Relaxed structures: P21/c La2SiO5(010) on P-3c1 Mg4Ta2O9(0001)

2 cells of La2SiO5(010) on 5 of Mg4Ta2O9(0001), with [100] along [1-100]; the film is strained by −3.1% and −4.5% in the plane and +6.1% along its normal. The learned potential PET-MAD placed the film on the substrate, for up to three pairs of terminations. DFT then relaxed up to 6 Å on each side of the interface, with the rest of the substrate held and the rest of the film rigid, and the same atoms of each slab alone.

The interface (40 La, 60 Mg, 235 O, 20 Si and 30 Ta atoms), relaxed in r2SCAN+rVV10:
385
Lattice="0 8.8946 0 -12.8382 -4.4473 0 0 0 53.76" pbc="T T F"
Mg -7.703 -1.486 6.66
Mg -10.271 2.961 6.66
Mg -5.136 2.961 6.66
Mg 0 2.961 6.66
Mg -2.568 7.409 6.66
O -11.002 -1.52 7.047
O -5.867 -1.52 7.047
O -8.593 0.121 7.047
O -3.458 0.121 7.047
O -11.218 1.387 7.044
O -6.083 1.387 7.044
O -0.947 1.387 7.044
O -8.434 2.927 7.047
O -3.299 2.927 7.047
O -11.161 4.568 7.047
O -6.026 4.568 7.047
O -0.89 4.568 7.047
O -8.65 5.834 7.044
O -3.515 5.834 7.044
O -0.732 7.374 7.047
Ta -10.271 -0.004 7.878
Ta -5.136 -0.004 7.878
Ta -7.704 4.443 7.878
Ta -2.568 4.443 7.878
Ta -0.001 8.89 7.878
Mg -10.271 -2.968 8.409
Mg -7.704 1.479 8.409
Mg -2.568 1.479 8.409
Mg -5.136 5.926 8.409
Mg -0.001 5.926 8.409
O -12.092 -3.149 9.363
O -9.522 -1.299 9.366
O -4.386 -1.299 9.366
O -11.77 -0.003 9.364
O -6.635 -0.003 9.364
O -1.5 -0.003 9.364
O -9.524 1.298 9.363
O -4.389 1.298 9.363
O -12.089 3.148 9.366
O -6.954 3.148 9.366
O -1.819 3.148 9.366
O -9.203 4.444 9.364
O -4.067 4.444 9.364
O -6.956 5.745 9.363
O -1.821 5.745 9.363
Mg -7.704 -1.483 10.232
Mg -10.271 2.964 10.232
Mg -5.136 2.964 10.232
Mg -0.001 2.964 10.232
Mg -2.568 7.412 10.232
Ta -10.27 0 10.858
Ta -5.135 0 10.858
Ta 0 0 10.858
Ta -7.703 4.447 10.858
Ta -2.567 4.447 10.858
O -8.451 -2.897 11.678
O -11.239 -1.423 11.678
O -6.103 -1.423 11.678
O -8.554 -0.127 11.678
O -3.419 -0.127 11.678
O -11.019 1.55 11.678
O -5.883 1.55 11.678
O -0.748 1.55 11.678
O -8.671 3.025 11.678
O -3.536 3.024 11.678
O -11.122 4.32 11.678
O -5.987 4.32 11.678
O -0.851 4.32 11.678
O -3.316 5.997 11.678
O -0.968 7.472 11.678
Mg -10.271 -2.965 12.631
Mg -7.703 1.482 12.631
Mg -2.568 1.482 12.631
Mg -5.135 5.93 12.631
Mg 0 5.93 12.631
Mg -7.703 -1.482 13.082
Mg -10.271 2.965 13.082
Mg -5.135 2.965 13.082
Mg 0 2.965 13.082
Mg -2.568 7.412 13.082
O -11.87 -3.025 14.035
O -9.522 -1.55 14.035
O -11.987 0.127 14.035
O -6.851 0.127 14.035
O -1.716 0.127 14.035
O -9.303 1.423 14.035
O -4.167 1.423 14.035
O -12.09 2.897 14.035
O -6.955 2.898 14.035
O -1.819 2.897 14.035
O -9.419 4.574 14.035
O -4.284 4.574 14.035
O -6.735 5.87 14.035
O -1.6 5.87 14.035
O -4.387 7.345 14.035
Ta -10.271 0 14.845
Ta -5.135 0 14.845
Ta 0 0 14.845
Ta -7.703 4.447 14.845
Ta -2.568 4.447 14.845
Mg -10.271 -2.965 15.514
Mg -7.703 1.482 15.514
Mg -2.568 1.482 15.514
Mg -5.135 5.93 15.514
Mg 0 5.93 15.514
O -11.013 -1.287 16.346
O -5.878 -1.287 16.346
O -8.785 0 16.346
O -3.65 0 16.346
O -11.013 1.287 16.346
O -5.878 1.287 16.346
O -0.743 1.287 16.346
O -8.446 3.161 16.346
O -3.31 3.161 16.346
O -11.353 4.447 16.346
O -6.217 4.447 16.346
O -1.082 4.447 16.346
O -8.446 5.734 16.346
O -3.31 5.734 16.346
O -0.743 7.608 16.346
Mg -7.703 -1.482 17.179
Mg -10.271 2.965 17.179
Mg -5.135 2.965 17.179
Mg 0 2.965 17.179
Mg -2.568 7.412 17.179
Ta -10.271 0 17.848
Ta -5.135 0 17.848
Ta 0 0 17.848
Ta -7.703 4.447 17.848
Ta -2.568 4.447 17.848
O -12.09 -2.897 18.658
O -9.303 -1.423 18.658
O -4.167 -1.423 18.658
O -11.987 -0.127 18.658
O -6.851 -0.127 18.658
O -1.716 -0.127 18.658
O -9.522 1.55 18.658
O -4.387 1.55 18.658
O -11.87 3.024 18.658
O -6.735 3.024 18.658
O -1.6 3.025 18.658
O -9.419 4.32 18.658
O -4.284 4.32 18.658
O -6.955 5.997 18.658
O -1.819 5.997 18.658
Mg -10.271 -2.965 19.611
Mg -7.703 1.482 19.611
Mg -2.568 1.482 19.611
Mg -5.135 5.93 19.611
Mg 0 5.93 19.611
Mg -7.703 -1.482 20.062
Mg -10.271 2.965 20.062
Mg -5.135 2.965 20.062
Mg 0 2.965 20.062
Mg -2.568 7.412 20.062
O -11.019 -1.55 21.015
O -5.883 -1.55 21.015
O -8.554 0.127 21.015
O -3.419 0.127 21.015
O -11.239 1.423 21.015
O -6.103 1.423 21.015
O -0.968 1.423 21.015
O -8.451 2.898 21.015
O -3.316 2.897 21.015
O -11.122 4.574 21.015
O -5.987 4.574 21.015
O -0.851 4.574 21.015
O -8.671 5.87 21.015
O -3.536 5.87 21.015
O -0.748 7.345 21.015
Ta -10.284 -0.008 21.834
Ta -5.161 0.014 21.819
Ta -12.833 4.444 21.824
Ta -7.708 4.449 21.86
Ta -2.538 4.451 21.858
Mg -5.098 5.92 22.287
Mg -10.292 -2.967 22.455
Mg -12.835 1.498 22.531
Mg -7.752 1.458 22.528
Mg -2.544 1.49 22.469
O -12.124 -3.12 23.319
O -9.545 -1.308 23.282
O -11.772 0.007 23.331
O -6.593 -0.021 23.309
O -1.527 -0.015 23.316
O -9.588 1.344 23.338
O -4.364 1.252 23.308
O -6.959 3.109 23.33
O -12.081 3.186 23.348
O -1.837 3.171 23.338
O -6.753 5.713 23.345
O -1.852 5.72 23.341
O -9.166 4.462 23.35
O -4.133 4.51 23.373
O -4.42 -1.399 23.454
Mg -7.733 -1.503 24.093
Mg -5.131 2.934 24.166
Mg -2.544 7.361 24.313
Mg -12.82 -1.422 24.368
Mg -10.327 2.995 24.411
Ta -10.297 0.094 24.829
Ta -5.031 0.071 24.832
Ta -0.082 0.056 24.789
Ta -7.698 4.24 24.894
Ta -2.586 4.374 24.891
Mg -5.25 5.897 24.92
O -8.184 5.963 25.412
O -8.584 -0.152 25.505
O -3.571 2.853 25.472
O -11.178 -1.375 25.627
O -0.896 4.445 25.644
O -3.42 5.911 25.634
O -1.003 7.577 25.642
O -5.987 1.435 25.673
O -0.736 1.558 25.674
O -5.955 4.202 25.711
O -11.217 4.45 25.696
Mg -10.013 -2.867 25.815
O -5.921 -1.348 25.82
O -3.442 -0.011 25.811
O -8.778 3.09 25.759
O -11.078 1.449 25.863
Mg -2.383 1.663 26.65
Mg -0.526 6.072 26.719
Mg -7.212 -0.131 26.84
O -9.54 -3.108 27.663
La -5.171 2.631 27.657
O -2.562 3.333 27.702
La -4.052 -1.312 28.108
O -2.101 5.99 28.139
O -8.614 -0.629 28.237
O -5.898 0.384 28.224
O -12.317 2.422 28.21
La -11.512 4.59 28.153
La -10.425 1.057 28.344
O -3.206 0.931 28.387
Si -2.639 4.551 28.697
Si -9.133 -2.071 28.797
O -9.789 3.266 28.924
O -0.656 1.047 29.056
O -7.058 3.24 29.053
O -4.213 4.664 29.162
O -10.49 -1.967 29.702
Si -2.166 0.821 29.652
Si -8.473 3.035 29.847
O -7.959 -2.469 29.867
O -1.672 4.34 30.026
O -2.43 -0.729 30.128
O -5.151 -1.705 30.216
La -6.948 -0.163 30.26
O -11.657 0.531 30.283
O -8.731 1.462 30.256
La -0.633 6.519 30.289
La -6.155 4.98 30.608
La -12.661 -1.678 30.663
O -2.291 1.77 30.95
O -8.441 3.926 31.188
O -11.707 -3.808 31.41
O -5.232 2.932 31.453
La -9.363 -2.791 31.949
La -2.966 3.894 32.018
La -3.775 -1.178 32.204
O -8.418 -0.611 32.229
O -5.615 0.424 32.242
La -10.186 1 32.23
O -2.018 6.115 32.242
O -12.037 2.616 32.268
O -11.121 -1.273 32.665
Si -5.314 1.946 32.709
Si -11.731 4.145 32.71
O -4.683 5.433 32.662
O -0.809 3.284 33.011
O -7.218 5.537 33.022
O -3.908 2.106 33.532
O -10.327 4.33 33.532
Si -12.225 -0.979 33.827
Si -5.806 5.692 33.827
O -0.024 0.013 33.852
O -6.443 2.236 33.852
O -5.506 -1.672 34.276
O -2.7 -0.663 34.318
La -7.324 -0.041 34.271
O -11.925 0.552 34.276
O -9.119 1.56 34.318
La -0.905 6.63 34.271
La -1.765 1.515 34.592
La -8.184 3.739 34.592
O -12.258 -1.927 35.117
O -5.838 4.744 35.117
O -9.049 -3.037 35.399
O -2.63 3.634 35.399
La -4.975 2.627 35.927
La -11.394 4.85 35.927
La -4.115 -1.153 36.247
O -8.716 -0.559 36.242
O -5.909 0.447 36.198
La -10.534 1.071 36.247
O -12.328 2.671 36.198
O -2.296 6.112 36.242
Si -9.016 -2.091 36.69
O -3.233 1.126 36.666
O -9.652 3.35 36.666
Si -2.596 4.58 36.69
O -0.698 0.993 36.985
O -7.117 3.217 36.985
O -10.419 -2.258 37.515
O -4 4.413 37.515
O -7.884 -2.39 37.833
Si -2.102 0.826 37.809
Si -8.521 3.049 37.809
O -1.465 4.281 37.833
O -5.207 -1.712 38.299
O -2.401 -0.706 38.256
La -6.999 -0.112 38.251
O -11.626 0.512 38.299
O -8.82 1.518 38.256
La -0.58 6.559 38.251
La -12.563 -1.666 38.573
La -6.144 5.005 38.573
O -2.068 1.771 39.1
O -8.487 3.995 39.1
O -11.697 -3.788 39.378
O -5.278 2.883 39.378
La -9.353 -2.779 39.907
La -2.934 3.892 39.907
La -3.789 -1.223 40.228
O -8.418 -0.6 40.18
O -5.611 0.406 40.223
La -10.209 1.001 40.228
O -12.03 2.63 40.223
O -1.999 6.071 40.18
O -11.094 -1.279 40.645
O -4.675 5.391 40.645
Si -5.312 1.938 40.67
Si -11.731 4.162 40.67
O -0.79 3.302 40.965
O -7.21 5.526 40.965
O -3.901 2.094 41.475
O -10.32 4.317 41.475
Si -12.225 -0.964 41.788
O -0.024 0.004 41.806
O -6.443 2.228 41.806
Si -5.806 5.707 41.788
O -5.478 -1.671 42.244
La -7.344 -0.074 42.225
O -11.897 0.553 42.244
La -0.925 6.597 42.225
O -2.697 -0.659 42.317
O -9.116 1.565 42.317
La -1.752 1.504 42.601
La -8.171 3.727 42.601
O -12.281 -1.92 43.068
O -5.862 4.751 43.068
O -9.023 -3.049 43.393
O -2.603 3.622 43.393
La -4.93 2.614 43.814
La -11.349 4.838 43.814
O -8.731 -0.589 44.232
O -5.938 0.433 44.189
O -12.357 2.657 44.189
O -2.312 6.082 44.232
La -4.049 -1.121 44.341
La -10.468 1.103 44.341
Si -9.09 -2.122 44.705
Si -2.671 4.549 44.705
O -3.179 1.188 44.78
O -9.598 3.412 44.78
O -0.62 0.916 44.908
O -7.04 3.139 44.908
O -10.568 -2.282 45.355
O -4.149 4.389 45.355
O -7.958 -2.339 45.839
O -1.539 4.332 45.839
Si -1.989 0.801 45.866
Si -8.408 3.025 45.866
La -7.058 -0.13 46.07
La -0.639 6.541 46.07
O -5.359 -1.647 46.227
O -2.317 -0.745 46.199
O -11.778 0.577 46.227
O -8.736 1.479 46.199
La -12.619 -1.547 46.289
La -6.2 5.124 46.289
O -1.633 1.727 47.112
O -8.052 3.95 47.112

The strained slab of P21/c La2SiO5(010) alone (40 La, 100 O and 20 Si atoms), relaxed in r2SCAN+rVV10:
160
Lattice="0 8.8946 0 -12.8382 -4.4473 0 0 0 33.6" pbc="T T F"
O -9.469 -3.009 6.934
O -3.049 3.661 6.933
La -4.919 2.498 7.726
La -11.338 4.722 7.73
O -8.784 -0.523 7.82
O -5.748 0.386 7.833
O -12.167 2.61 7.835
O -2.365 6.147 7.819
La -4.04 -1.14 8.01
La -10.46 1.083 8.01
Si -9.127 -2.064 8.172
O -3.162 1.071 8.227
O -9.58 3.294 8.225
Si -2.708 4.606 8.171
O -0.547 1.012 8.688
O -6.965 3.233 8.689
O -10.503 -2.162 9.117
O -4.085 4.508 9.115
O -7.943 -2.454 9.269
O -1.526 4.217 9.27
Si -2.022 0.847 9.352
Si -8.441 3.07 9.352
La -7.068 -0.157 9.715
La -0.649 6.513 9.716
O -2.376 -0.685 9.832
O -8.795 1.538 9.833
O -5.191 -1.699 9.869
O -11.61 0.524 9.87
La -12.609 -1.667 10.24
La -6.189 5.004 10.239
O -2.081 1.772 10.668
O -8.5 3.996 10.666
O -11.658 -3.791 10.974
O -5.239 2.881 10.975
La -9.37 -2.776 11.446
La -2.952 3.895 11.446
O -8.425 -0.604 11.736
O -2.006 6.067 11.736
La -3.784 -1.196 11.828
O -5.633 0.405 11.787
La -10.203 1.027 11.828
O -12.052 2.629 11.787
O -11.093 -1.268 12.234
O -4.673 5.403 12.234
Si -5.308 1.922 12.257
Si -11.727 4.146 12.257
O -0.798 3.312 12.566
O -7.217 5.536 12.566
O -3.904 2.104 13.082
O -10.323 4.327 13.082
Si -12.221 -0.981 13.377
O -0.02 0.011 13.402
O -6.439 2.234 13.402
Si -5.802 5.689 13.377
O -5.502 -1.674 13.826
La -7.32 -0.043 13.821
O -11.921 0.549 13.826
La -0.901 6.627 13.821
O -2.696 -0.666 13.868
O -9.115 1.558 13.868
La -1.761 1.512 14.142
La -8.18 3.736 14.142
O -12.253 -1.929 14.667
O -5.834 4.742 14.667
O -9.045 -3.039 14.949
O -2.626 3.632 14.949
La -4.97 2.624 15.476
La -11.389 4.848 15.476
O -5.905 0.445 15.748
O -12.324 2.668 15.748
La -4.11 -1.155 15.797
O -8.711 -0.562 15.792
La -10.53 1.069 15.797
O -2.292 6.109 15.792
Si -9.011 -2.093 16.24
O -3.229 1.124 16.216
O -9.648 3.348 16.216
Si -2.592 4.578 16.24
O -0.694 0.991 16.535
O -7.113 3.214 16.535
O -10.415 -2.261 17.064
O -3.995 4.41 17.064
O -7.88 -2.393 17.383
Si -2.097 0.823 17.358
Si -8.517 3.047 17.358
O -1.46 4.278 17.383
O -5.203 -1.714 17.849
O -2.396 -0.708 17.806
La -6.995 -0.114 17.801
O -11.622 0.51 17.849
O -8.815 1.515 17.806
La -0.576 6.557 17.801
La -12.559 -1.669 18.123
La -6.139 5.002 18.123
O -2.064 1.769 18.65
O -8.483 3.993 18.65
O -11.693 -3.79 18.928
O -5.274 2.881 18.928
La -9.349 -2.782 19.457
La -2.929 3.889 19.457
O -8.414 -0.602 19.73
O -1.995 6.069 19.73
La -3.785 -1.225 19.778
O -5.607 0.404 19.773
La -10.204 0.998 19.778
O -12.026 2.627 19.773
O -11.09 -1.282 20.195
Si -5.308 1.936 20.22
Si -11.727 4.159 20.22
O -4.671 5.389 20.195
O -0.786 3.3 20.515
O -7.205 5.524 20.515
O -3.897 2.091 21.025
O -10.316 4.315 21.025
Si -12.221 -0.966 21.337
Si -5.801 5.705 21.337
O -0.02 0.001 21.355
O -6.439 2.225 21.355
O -5.474 -1.673 21.794
La -7.34 -0.076 21.774
O -11.893 0.55 21.794
La -0.92 6.595 21.774
O -2.693 -0.661 21.867
O -9.112 1.562 21.867
La -1.747 1.501 22.151
La -8.166 3.725 22.151
O -12.277 -1.922 22.617
O -5.858 4.749 22.617
O -9.018 -3.051 22.943
O -2.599 3.62 22.943
La -4.926 2.611 23.364
La -11.345 4.835 23.364
O -5.934 0.431 23.739
O -12.353 2.654 23.739
O -8.727 -0.591 23.782
O -2.308 6.08 23.782
La -4.044 -1.123 23.891
La -10.463 1.101 23.891
Si -9.085 -2.125 24.255
O -3.175 1.186 24.33
O -9.594 3.409 24.33
Si -2.666 4.546 24.255
O -0.616 0.913 24.458
O -7.035 3.137 24.458
O -10.564 -2.284 24.904
O -4.145 4.387 24.904
O -7.954 -2.341 25.389
Si -1.985 0.799 25.416
Si -8.404 3.023 25.416
O -1.535 4.33 25.389
La -7.054 -0.132 25.62
La -0.635 6.539 25.62
O -2.313 -0.747 25.749
O -8.732 1.476 25.749
O -5.355 -1.649 25.777
La -12.614 -1.549 25.839
O -11.774 0.574 25.777
La -6.195 5.121 25.839
O -1.629 1.724 26.662
O -8.048 3.948 26.662
